Relaxed structures from a DFT study of Ag on Ga's site in Ga2O3 (C2/m)

They can include metastable forms and reference structures, such as a clean host or a free molecule. Learned potentials proposed many of the starting structures, and made any amorphous part.

A periodic cell (AgGa67O102, charge -1, net moment 1 μB), relaxed in DD-r2SCAN (26.5% exact exchange):
170
Lattice="-3.3153 -4.5262 -11.2031 -1.3831 -12.0698 5.6015 -10.7797 6.0349 -5.6015" pbc="T T T"
Ga -13.407 1.502 -15.157
O -12.944 -4.529 -13.406
O -12.948 -1.512 -13.4
O -12.962 1.506 -13.395
Ga -10.087 -3.018 -12.857
Ga -10.1 -0.01 -12.849
O -9.101 -1.511 -12.582
O -9.1 -4.519 -12.548
Ga -13.289 -3.023 -12.251
Ga -13.283 -6.032 -12.248
Ga -13.309 -0.003 -12.248
O -11.41 -6.031 -11.565
O -5.335 -4.527 -11.559
O -11.417 -3.021 -11.574
O -11.439 0.005 -11.573
O -13.461 -7.554 -10.855
O -7.38 -6.034 -10.851
O -13.444 -4.529 -10.861
O -7.367 -3.012 -10.871
O -13.47 -1.503 -10.859
Ga -11.588 -10.564 -10.16
Ga -11.592 -7.555 -10.176
Ga -5.512 -6.038 -10.159
Ga -11.57 -4.522 -10.162
Ga -5.503 -3.014 -10.162
Ga -11.601 -1.493 -10.184
Ga -11.602 1.514 -10.169
O -9.706 -7.553 -9.865
O -9.72 -1.479 -9.894
O -3.612 -6.039 -9.845
O -9.67 -4.508 -9.796
O -9.71 1.511 -9.841
Ga -8.706 -6.05 -9.552
Ga -8.694 -2.966 -9.569
Ga -8.708 -9.045 -9.534
Ga -8.713 0.004 -9.548
O -11.933 -12.073 -9.01
O -11.939 -9.06 -9.012
O -5.818 -7.557 -9.021
O -11.957 -6.052 -9.044
O -5.842 -4.527 -9.014
O -11.968 -2.995 -9.048
O -5.761 -1.487 -9.042
O -11.953 0.011 -9.018
O -11.963 3.017 -9.013
O -8.155 -6.238 -7.853
O -8.041 -2.686 -7.941
O -8.248 -12.077 -7.784
O -8.266 -9.093 -7.773
O -8.256 0.085 -7.794
Ga -5.388 -10.564 -7.251
Ga -11.528 -6.063 -7.274
Ga -11.524 -2.985 -7.282
Ga -5.416 -1.51 -7.263
Ga -11.478 0.015 -7.26
Ga -11.491 3.028 -7.257
Ga -11.485 -9.065 -7.248
Ga -5.405 -7.553 -7.25
Ga -5.401 -4.529 -7.246
O -10.637 -4.524 -7.05
O -4.398 -12.071 -6.976
O -10.502 -10.574 -6.96
O -4.399 -9.059 -6.978
O -10.514 -7.552 -6.965
O -4.414 -6.044 -6.98
O -4.417 -3.014 -6.976
O -10.499 -1.498 -6.993
O -10.503 1.527 -6.968
O -10.5 4.529 -6.962
Ag -8.607 -4.516 -6.674
Ga -8.577 -1.459 -6.661
Ga -8.586 -13.584 -6.638
Ga -8.6 -10.582 -6.619
Ga -8.6 -7.579 -6.6
Ga -2.529 -3.021 -6.641
Ga -8.601 1.544 -6.634
O -6.709 -13.576 -5.973
O -6.706 -10.583 -5.956
O -12.821 -9.062 -5.962
O -12.825 -6.055 -5.951
O -6.712 1.537 -5.956
O -6.688 -7.603 -5.935
O -6.632 -4.538 -5.882
O -6.688 -1.454 -5.935
O -8.758 0.042 -5.251
O -8.759 -12.084 -5.235
O -8.759 -9.118 -5.227
O -2.698 -4.526 -5.248
O -8.739 -2.85 -5.197
O -2.695 -1.512 -5.242
O -8.764 3.03 -5.242
O -8.731 -6.31 -5.098
Ga -6.859 -12.062 -4.576
Ga -6.865 -9.062 -4.554
Ga -12.99 -7.548 -4.561
Ga -6.895 -3.009 -4.559
Ga -6.878 0.008 -4.569
Ga -6.881 3.02 -4.562
Ga -6.902 -6.061 -4.537
O -4.983 -15.095 -4.253
O -4.957 -12.065 -4.252
O -11.043 -4.536 -4.266
O -4.96 -9.071 -4.233
O -11.114 -7.566 -4.218
O -4.992 -6.043 -4.214
O -4.996 -3.011 -4.217
O -11.085 -1.503 -4.24
O -4.981 0.02 -4.227
O -11.072 1.502 -4.247
Ga -4.005 -13.586 -3.954
Ga -10.095 -9.056 -3.954
Ga -4.021 -4.526 -3.95
Ga -10.082 -3.008 -3.961
Ga -10.082 -0.005 -3.966
Ga -10.097 3.013 -3.955
Ga -3.97 -10.568 -3.949
Ga -4.005 -7.548 -3.948
Ga -10.099 -6.071 -3.938
Ga -4.018 -1.501 -3.948
O -7.201 -10.568 -3.409
O -7.155 -7.586 -3.37
O -7.256 -4.527 -3.4
O -7.201 -1.487 -3.398
O -7.225 1.514 -3.414
O -3.552 -13.584 -2.19
O -3.533 -10.567 -2.182
O -9.64 -9.026 -2.19
O -3.554 -7.545 -2.181
O -9.653 -6.033 -2.173
O -3.56 -4.524 -2.185
O -9.641 -3.016 -2.193
O -3.554 -1.503 -2.188
O -3.538 1.51 -2.195
Ga -6.771 -10.565 -1.645
Ga -6.752 -7.554 -1.614
Ga -6.781 -4.526 -1.647
Ga -6.762 -1.504 -1.643
O -5.79 -12.074 -1.363
O -11.872 -4.527 -1.373
O -5.79 -3.02 -1.363
O -5.776 -9.067 -1.332
O -5.79 -6.029 -1.343
Ga -3.908 -12.075 -1.034
Ga -3.892 -9.056 -1.03
Ga -9.983 -7.534 -1.03
Ga -3.897 -6.03 -1.032
Ga -9.981 -4.523 -1.04
Ga -3.898 -3.014 -1.035
Ga -3.889 0.006 -1.036
O -2.035 -9.033 -0.352
O -2.025 -6.027 -0.361
O -8.11 -4.532 -0.358
O -2.03 -3.015 -0.361
O -8.099 -7.54 -0.346
O -4.054 -10.559 0.36
O -4.066 -7.533 0.368
O -10.145 -6.04 0.364
O -4.066 -4.522 0.371
Ga -2.171 -10.565 1.028
Ga -2.193 -7.541 1.039
Ga -2.188 -4.531 1.036
O -6.369 -9.042 1.373
O -6.38 -6.03 1.373
Ga -5.377 -10.548 1.65
Ga -5.39 -7.532 1.661
O -2.531 -12.063 2.19
O -2.519 -9.06 2.183
O -2.534 -6.037 2.191
Ga -2.071 -9.051 3.945
Ga -2.083 -12.066 3.952

A periodic cell (AgGa67O102, charge +1, net moment 1 μB), relaxed in r2SCAN:
170
Lattice="-3.3555 -4.5596 -11.2827 -1.3864 -12.1589 5.6413 -10.8701 6.0794 -5.6413" pbc="T T T"
Ga -13.531 -1.517 -15.258
Ga -13.527 1.518 -15.262
O -13.054 -4.56 -13.489
O -13.06 -1.518 -13.488
O -13.07 1.521 -13.488
Ga -10.188 -3.038 -12.949
Ga -10.184 -0.004 -12.941
O -9.189 -1.523 -12.662
O -9.195 -4.558 -12.65
Ga -13.41 -6.074 -12.325
Ga -13.412 -3.039 -12.333
Ga -13.411 0 -12.332
O -11.517 -6.076 -11.634
O -5.394 -4.561 -11.648
O -11.519 -3.04 -11.64
O -11.525 0.004 -11.643
O -7.446 -3.038 -10.95
O -13.576 -7.6 -10.924
O -7.453 -6.077 -10.933
O -13.575 -4.561 -10.928
O -13.581 -1.516 -10.93
Ga -5.559 -3.038 -10.253
Ga -11.684 -10.638 -10.224
Ga -11.687 -7.603 -10.239
Ga -5.56 -6.084 -10.25
Ga -11.691 -4.552 -10.242
Ga -11.696 -1.504 -10.249
Ga -11.693 1.524 -10.235
O -9.773 -7.594 -9.896
O -3.656 -6.078 -9.903
O -9.773 -4.542 -9.872
O -9.79 -1.496 -9.922
O -9.785 1.526 -9.908
Ga -8.788 -3.008 -9.67
Ga -8.779 -9.119 -9.614
Ga -8.791 -6.069 -9.647
Ga -8.783 0.015 -9.631
O -12.044 -12.155 -9.07
O -12.034 -9.116 -9.073
O -5.928 -7.594 -9.074
O -12.04 -6.078 -9.086
O -5.935 -4.561 -9.098
O -12.051 -3.028 -9.091
O -5.905 -1.523 -9.085
O -12.051 0.007 -9.078
O -12.057 3.04 -9.075
O -8.304 -12.165 -7.852
O -8.212 -2.873 -7.924
O -8.305 0.049 -7.859
O -8.312 -9.128 -7.838
O -8.291 -6.137 -7.848
Ga -5.411 -4.56 -7.355
Ga -5.441 -10.641 -7.305
Ga -11.57 -9.131 -7.299
Ga -5.45 -7.606 -7.301
Ga -11.598 -6.114 -7.316
Ga -11.601 -2.993 -7.325
Ga -5.453 -1.52 -7.309
Ga -11.575 0.019 -7.308
Ga -11.576 3.05 -7.305
O -10.616 -4.552 -7.087
O -4.445 -12.16 -7.025
O -10.573 -10.646 -7.014
O -4.45 -9.12 -7.02
O -10.576 -7.605 -7.009
O -4.459 -6.081 -7.016
O -4.458 -3.039 -7.014
O -10.57 -1.505 -7.031
O -10.579 1.533 -7.016
O -10.579 4.566 -7.014
Ga -8.663 -13.684 -6.703
Ga -8.663 -10.661 -6.686
Ga -2.538 -3.039 -6.69
Ga -8.662 -1.439 -6.702
Ga -8.669 1.554 -6.686
Ga -8.676 -7.661 -6.637
Ag -8.673 -4.55 -6.639
O -6.776 -13.682 -6.006
O -6.774 -10.647 -5.998
O -12.91 -9.12 -6
O -6.773 -7.612 -5.983
O -12.905 -6.079 -6.002
O -6.765 -4.56 -6.013
O -6.777 -1.511 -5.987
O -6.78 1.527 -5.995
O -8.831 -12.165 -5.288
O -8.833 -9.146 -5.269
O -2.71 -4.558 -5.287
O -8.832 -2.994 -5.278
O -2.706 -1.517 -5.287
O -8.837 0.009 -5.287
O -8.837 3.047 -5.278
O -8.819 -6.222 -5.19
Ga -6.94 -12.165 -4.598
Ga -6.931 -9.144 -4.584
Ga -13.083 -7.606 -4.591
Ga -6.917 -3.007 -4.56
Ga -6.941 0.018 -4.597
Ga -6.945 3.047 -4.585
Ga -6.934 -6.132 -4.536
O -5.039 -15.203 -4.269
O -5.031 -12.163 -4.27
O -5.026 -9.126 -4.265
O -11.179 -7.614 -4.26
O -5.033 -6.08 -4.269
O -11.14 -4.571 -4.314
O -5.027 -3.043 -4.272
O -11.157 -1.517 -4.281
O -5.036 0.001 -4.261
O -11.168 1.523 -4.266
Ga -4.045 -13.684 -3.978
Ga -4.037 -10.647 -3.978
Ga -10.173 -9.123 -3.968
Ga -4.037 -7.606 -3.978
Ga -4.031 -4.564 -3.975
Ga -10.203 -3.041 -3.952
Ga -4.036 -1.515 -3.982
Ga -10.172 0.007 -3.976
Ga -10.201 -6.102 -3.935
O -7.291 -4.558 -3.454
O -7.293 -10.652 -3.433
O -7.278 -7.636 -3.405
O -7.31 -1.509 -3.432
O -7.304 1.523 -3.436
O -3.572 -13.68 -2.206
O -3.566 -10.644 -2.206
O -9.696 -9.098 -2.2
O -3.572 -7.602 -2.205
O -9.696 -6.073 -2.184
O -3.576 -4.562 -2.203
O -9.693 -3.04 -2.202
O -3.577 -1.524 -2.209
O -3.564 1.517 -2.219
Ga -6.832 -10.645 -1.66
Ga -6.834 -4.562 -1.664
Ga -6.832 -1.516 -1.656
Ga -6.822 -7.612 -1.63
O -5.841 -12.165 -1.372
O -5.832 -9.132 -1.363
O -5.838 -6.08 -1.382
O -11.958 -4.557 -1.388
O -5.842 -3.04 -1.385
Ga -3.933 -12.16 -1.051
Ga -3.93 -3.043 -1.05
Ga -3.923 0.002 -1.065
Ga -3.927 -9.125 -1.05
Ga -10.056 -7.591 -1.03
Ga -3.927 -6.082 -1.046
Ga -10.056 -4.555 -1.028
O -2.031 -9.119 -0.363
O -2.037 -6.078 -0.359
O -8.161 -4.555 -0.354
O -2.042 -3.037 -0.357
O -8.165 -7.596 -0.342
O -4.088 -10.641 0.355
O -4.09 -7.602 0.356
O -10.219 -6.075 0.367
O -4.095 -4.558 0.358
Ga -2.204 -10.642 1.041
Ga -2.207 -7.593 1.045
Ga -2.208 -4.558 1.048
O -6.422 -9.116 1.378
O -6.417 -6.077 1.378
Ga -5.428 -10.636 1.654
Ga -5.427 -7.598 1.661
O -2.543 -12.156 2.2
O -2.531 -9.122 2.196
O -2.555 -6.079 2.205
Ga -2.088 -12.155 3.977
Ga -2.086 -9.118 3.976

A periodic cell (AgGa67O102, net moment 2 μB), relaxed in r2SCAN:
170
Lattice="-3.3555 -4.5596 -11.2827 -1.3864 -12.1589 5.6413 -10.8701 6.0794 -5.6413" pbc="T T T"
Ga -13.523 1.517 -15.258
O -13.052 -4.563 -13.493
O -13.062 -1.521 -13.489
O -13.05 1.521 -13.486
Ga -10.187 -3.046 -12.947
Ga -10.186 -0.01 -12.947
O -9.19 -4.563 -12.662
O -9.194 -1.529 -12.656
Ga -13.409 -6.082 -12.335
Ga -13.411 -3.043 -12.335
Ga -13.408 0.001 -12.33
O -11.519 -6.085 -11.647
O -5.39 -4.561 -11.64
O -11.525 -3.039 -11.646
O -11.523 -0.004 -11.642
O -13.576 -7.602 -10.932
O -7.447 -6.079 -10.932
O -13.58 -4.557 -10.936
O -7.449 -3.046 -10.921
O -13.58 -1.519 -10.929
Ga -11.695 -4.549 -10.252
Ga -11.696 -10.651 -10.247
Ga -11.691 -7.6 -10.234
Ga -5.558 -6.078 -10.233
Ga -5.55 -3.04 -10.236
Ga -11.692 -1.516 -10.238
Ga -11.696 1.519 -10.234
O -9.775 -7.6 -9.87
O -3.647 -6.081 -9.909
O -9.79 -4.548 -9.926
O -9.783 -1.518 -9.908
O -9.789 1.511 -9.906
Ga -8.792 -9.137 -9.64
Ga -8.792 -6.064 -9.643
Ga -8.788 -3.036 -9.619
Ga -8.787 -0.003 -9.619
O -12.048 -12.166 -9.077
O -12.072 -9.137 -9.104
O -5.914 -7.599 -9.076
O -12.073 -6.062 -9.106
O -5.895 -4.554 -9.082
O -12.05 -3.034 -9.082
O -5.905 -1.522 -9.077
O -12.052 0.001 -9.078
O -12.032 3.045 -9.078
O -8.224 -9.268 -7.905
O -8.226 -5.931 -7.907
O -8.319 -12.191 -7.844
O -8.319 -3.008 -7.848
O -8.316 0.012 -7.848
Ga -5.442 -13.68 -7.304
Ga -5.448 -10.645 -7.304
Ga -11.628 -9.151 -7.328
Ga -5.415 -7.599 -7.313
Ga -11.628 -6.047 -7.329
Ga -5.448 -4.556 -7.305
Ga -11.577 -3.03 -7.309
Ga -5.444 -1.519 -7.303
Ga -11.579 0.005 -7.307
Ga -11.576 3.041 -7.302
O -10.715 -7.599 -7.091
O -4.447 -12.163 -7.021
O -10.588 -10.641 -7.026
O -4.445 -9.129 -7.025
O -4.443 -6.07 -7.023
O -10.589 -4.556 -7.03
O -4.45 -3.037 -7.017
O -10.584 -1.512 -7.02
O -10.583 1.522 -7.018
O -10.579 4.559 -7.024
Ga -8.669 -13.699 -6.68
Ga -8.67 -10.687 -6.674
Ag -8.675 -7.6 -6.663
Ga -8.672 -4.512 -6.677
Ga -2.549 -3.041 -6.683
Ga -8.672 -1.499 -6.686
Ga -8.673 1.524 -6.683
O -6.774 -13.689 -5.995
O -6.761 -10.665 -5.984
O -12.924 -9.133 -5.99
O -12.923 -6.064 -5.99
O -6.763 -4.534 -5.987
O -6.778 -1.509 -5.999
O -6.78 1.521 -5.995
O -6.671 -7.6 -5.932
O -8.834 -12.182 -5.279
O -2.711 -4.561 -5.282
O -8.836 -3.017 -5.284
O -2.705 -1.518 -5.28
O -8.838 0.006 -5.284
O -8.837 3.038 -5.283
O -8.815 -9.247 -5.226
O -8.816 -5.952 -5.228
Ga -6.93 -12.167 -4.591
Ga -6.923 -9.138 -4.569
Ga -13.068 -7.598 -4.6
Ga -6.926 -6.062 -4.571
Ga -6.935 -3.031 -4.597
Ga -6.945 0.002 -4.594
Ga -6.949 3.036 -4.592
O -5.026 -15.2 -4.264
O -5.02 -12.167 -4.258
O -11.141 -7.599 -4.297
O -11.174 -4.549 -4.266
O -5.027 -3.031 -4.259
O -11.164 -1.519 -4.27
O -5.035 0.002 -4.262
O -11.165 1.521 -4.267
O -5.019 -9.127 -4.247
O -5.023 -6.075 -4.248
Ga -4.029 -13.685 -3.973
Ga -4.027 -10.648 -3.972
Ga -10.184 -9.132 -3.964
Ga -4.034 -7.6 -3.975
Ga -10.185 -6.065 -3.965
Ga -4.037 -4.552 -3.973
Ga -10.172 -3.036 -3.98
Ga -4.037 -1.513 -3.975
Ga -10.175 0.001 -3.979
Ga -10.171 3.039 -3.979
O -7.276 -10.656 -3.42
O -7.308 -7.6 -3.433
O -7.277 -4.541 -3.424
O -7.296 -1.517 -3.438
O -7.303 1.517 -3.435
O -3.563 -13.68 -2.198
O -3.568 -10.642 -2.197
O -9.708 -9.118 -2.198
O -3.57 -7.599 -2.201
O -9.706 -6.079 -2.2
O -3.567 -4.556 -2.203
O -9.7 -3.042 -2.21
O -3.565 -1.52 -2.205
O -3.57 1.51 -2.203
Ga -6.833 -7.598 -1.661
Ga -6.823 -4.554 -1.653
Ga -6.83 -1.521 -1.667
Ga -6.823 -10.641 -1.647
O -5.834 -12.162 -1.365
O -5.837 -9.116 -1.371
O -5.835 -6.079 -1.377
O -11.964 -4.561 -1.378
O -5.833 -3.034 -1.357
Ga -3.932 -12.16 -1.038
Ga -3.928 -9.117 -1.044
Ga -10.06 -7.599 -1.043
Ga -3.925 -6.079 -1.048
Ga -10.055 -4.557 -1.046
Ga -3.921 -3.038 -1.048
Ga -3.924 -0.006 -1.046
O -2.04 -9.114 -0.358
O -8.17 -7.603 -0.359
O -2.04 -6.077 -0.358
O -8.163 -4.558 -0.359
O -2.037 -3.038 -0.353
O -4.1 -10.632 0.364
O -4.096 -7.597 0.362
O -10.227 -6.088 0.352
O -4.094 -4.559 0.35
Ga -2.204 -7.601 1.046
Ga -2.207 -4.562 1.049
Ga -2.213 -10.635 1.051
O -6.427 -9.121 1.378
O -6.435 -6.093 1.36
Ga -5.432 -10.637 1.669
Ga -5.431 -7.603 1.666
O -2.546 -12.163 2.205
O -2.561 -9.118 2.207
O -2.544 -6.085 2.201
Ga -2.089 -12.159 3.98

A periodic cell (AgGa67O102, charge -1, net moment 1 μB), relaxed in r2SCAN:
170
Lattice="-3.3555 -4.5596 -11.2827 -1.3864 -12.1589 5.6413 -10.8701 6.0794 -5.6413" pbc="T T T"
Ga -13.529 1.513 -15.262
O -13.053 -4.563 -13.501
O -13.058 -1.523 -13.495
O -13.071 1.517 -13.49
Ga -10.182 -3.039 -12.95
Ga -10.195 -0.009 -12.943
O -9.188 -1.52 -12.673
O -9.187 -4.551 -12.636
Ga -13.403 -6.077 -12.336
Ga -13.409 -3.045 -12.339
Ga -13.429 -0.004 -12.336
O -11.52 -3.044 -11.654
O -11.542 0.005 -11.652
O -11.512 -6.075 -11.644
O -5.391 -4.56 -11.639
O -13.58 -7.609 -10.934
O -7.451 -6.078 -10.932
O -13.562 -4.562 -10.94
O -7.44 -3.034 -10.948
O -13.589 -1.514 -10.938
Ga -11.703 -1.504 -10.255
Ga -11.691 -10.642 -10.231
Ga -11.694 -7.611 -10.247
Ga -5.567 -6.083 -10.231
Ga -11.671 -4.556 -10.234
Ga -5.557 -3.036 -10.235
Ga -11.704 1.525 -10.241
O -9.808 -1.492 -9.96
O -9.795 -7.609 -9.933
O -3.652 -6.083 -9.914
O -9.756 -4.543 -9.858
O -9.797 1.522 -9.909
Ga -8.788 -9.113 -9.599
Ga -8.784 -6.097 -9.617
Ga -8.772 -2.989 -9.627
Ga -8.793 0.004 -9.614
O -12.047 -12.161 -9.075
O -12.053 -9.127 -9.076
O -5.879 -7.614 -9.087
O -12.071 -6.096 -9.109
O -5.909 -4.56 -9.081
O -12.081 -3.018 -9.113
O -5.823 -1.497 -9.107
O -12.066 0.011 -9.083
O -12.076 3.039 -9.078
O -8.098 -2.708 -7.993
O -8.196 -6.301 -7.917
O -8.313 -12.167 -7.839
O -8.33 -9.163 -7.828
O -8.321 0.084 -7.849
Ga -5.439 -10.642 -7.305
Ga -11.583 -9.131 -7.302
Ga -5.459 -7.609 -7.304
Ga -11.628 -6.109 -7.328
Ga -5.454 -4.562 -7.303
Ga -11.623 -3.007 -7.336
Ga -5.467 -1.521 -7.316
Ga -11.576 0.014 -7.314
Ga -11.588 3.05 -7.312
O -10.731 -4.559 -7.098
O -4.442 -12.16 -7.028
O -10.592 -10.651 -7.012
O -4.443 -9.125 -7.029
O -10.602 -7.607 -7.019
O -4.459 -6.088 -7.032
O -4.46 -3.037 -7.028
O -10.588 -1.511 -7.045
O -10.593 1.537 -7.021
O -10.59 4.562 -7.015
Ga -8.662 -13.684 -6.685
Ga -8.676 -10.661 -6.667
Ag -8.68 -4.551 -6.731
Ga -2.558 -3.043 -6.69
Ga -8.653 -1.471 -6.707
Ga -8.676 1.556 -6.683
Ga -8.675 -7.636 -6.649
O -6.768 -13.677 -6.013
O -6.765 -10.66 -5.995
O -12.927 -9.129 -6.002
O -6.747 -7.658 -5.974
O -12.931 -6.1 -5.99
O -6.746 -1.465 -5.975
O -6.771 1.548 -5.996
O -6.691 -4.57 -5.922
O -8.834 -12.173 -5.274
O -8.834 -9.184 -5.267
O -2.727 -4.56 -5.288
O -2.724 -1.524 -5.282
O -8.832 0.043 -5.29
O -8.839 3.053 -5.282
O -8.812 -2.861 -5.227
O -8.806 -6.352 -5.141
Ga -6.916 -12.151 -4.608
Ga -6.923 -9.129 -4.585
Ga -13.096 -7.604 -4.593
Ga -6.963 -6.106 -4.568
Ga -6.956 -3.028 -4.588
Ga -6.936 0.01 -4.6
Ga -6.94 3.043 -4.594
O -5.026 -15.206 -4.281
O -5.001 -12.153 -4.279
O -5.004 -9.137 -4.26
O -11.134 -4.568 -4.294
O -11.178 -1.514 -4.267
O -5.025 0.02 -4.255
O -11.162 1.513 -4.276
O -11.205 -7.621 -4.248
O -5.037 -6.087 -4.244
O -5.042 -3.033 -4.247
Ga -4.041 -13.685 -3.979
Ga -4.005 -10.645 -3.974
Ga -10.179 -9.123 -3.98
Ga -4.042 -7.603 -3.974
Ga -10.181 -6.114 -3.967
Ga -4.058 -4.559 -3.976
Ga -10.167 -3.029 -3.986
Ga -4.055 -1.512 -3.974
Ga -10.165 -0.005 -3.992
Ga -10.18 3.035 -3.981
O -7.27 -10.646 -3.433
O -7.225 -7.641 -3.394
O -7.326 -4.56 -3.425
O -7.267 -1.495 -3.42
O -7.295 1.527 -3.438
O -3.574 -13.684 -2.205
O -3.554 -10.645 -2.196
O -9.708 -9.093 -2.206
O -3.576 -7.6 -2.196
O -9.721 -6.078 -2.19
O -3.582 -4.557 -2.201
O -9.709 -3.039 -2.207
O -3.576 -1.514 -2.204
O -3.56 1.521 -2.208
Ga -6.825 -10.643 -1.659
Ga -6.836 -4.559 -1.662
Ga -6.816 -1.514 -1.655
Ga -6.806 -7.609 -1.628
O -5.836 -12.163 -1.375
O -5.837 -6.072 -1.355
O -11.966 -4.56 -1.386
O -5.836 -3.043 -1.375
O -5.822 -9.134 -1.343
Ga -3.94 -12.164 -1.042
Ga -3.924 -9.122 -1.038
Ga -10.061 -7.59 -1.04
Ga -3.929 -6.073 -1.041
Ga -10.059 -4.557 -1.049
Ga -3.93 -3.036 -1.043
Ga -3.921 0.006 -1.044
O -2.051 -9.099 -0.352
O -2.041 -6.072 -0.361
O -8.172 -4.565 -0.359
O -2.045 -3.037 -0.362
O -8.162 -7.596 -0.347
O -4.085 -10.637 0.361
O -4.098 -7.589 0.368
O -10.223 -6.085 0.363
O -4.097 -4.555 0.371
Ga -2.187 -10.643 1.037
Ga -2.209 -7.597 1.049
Ga -2.203 -4.565 1.043
O -6.417 -9.109 1.386
O -6.428 -6.075 1.384
Ga -5.416 -10.625 1.665
Ga -5.429 -7.588 1.675
O -2.558 -12.152 2.205
O -2.546 -9.126 2.199
O -2.561 -6.081 2.207
Ga -2.094 -12.155 3.977
Ga -2.082 -9.118 3.971
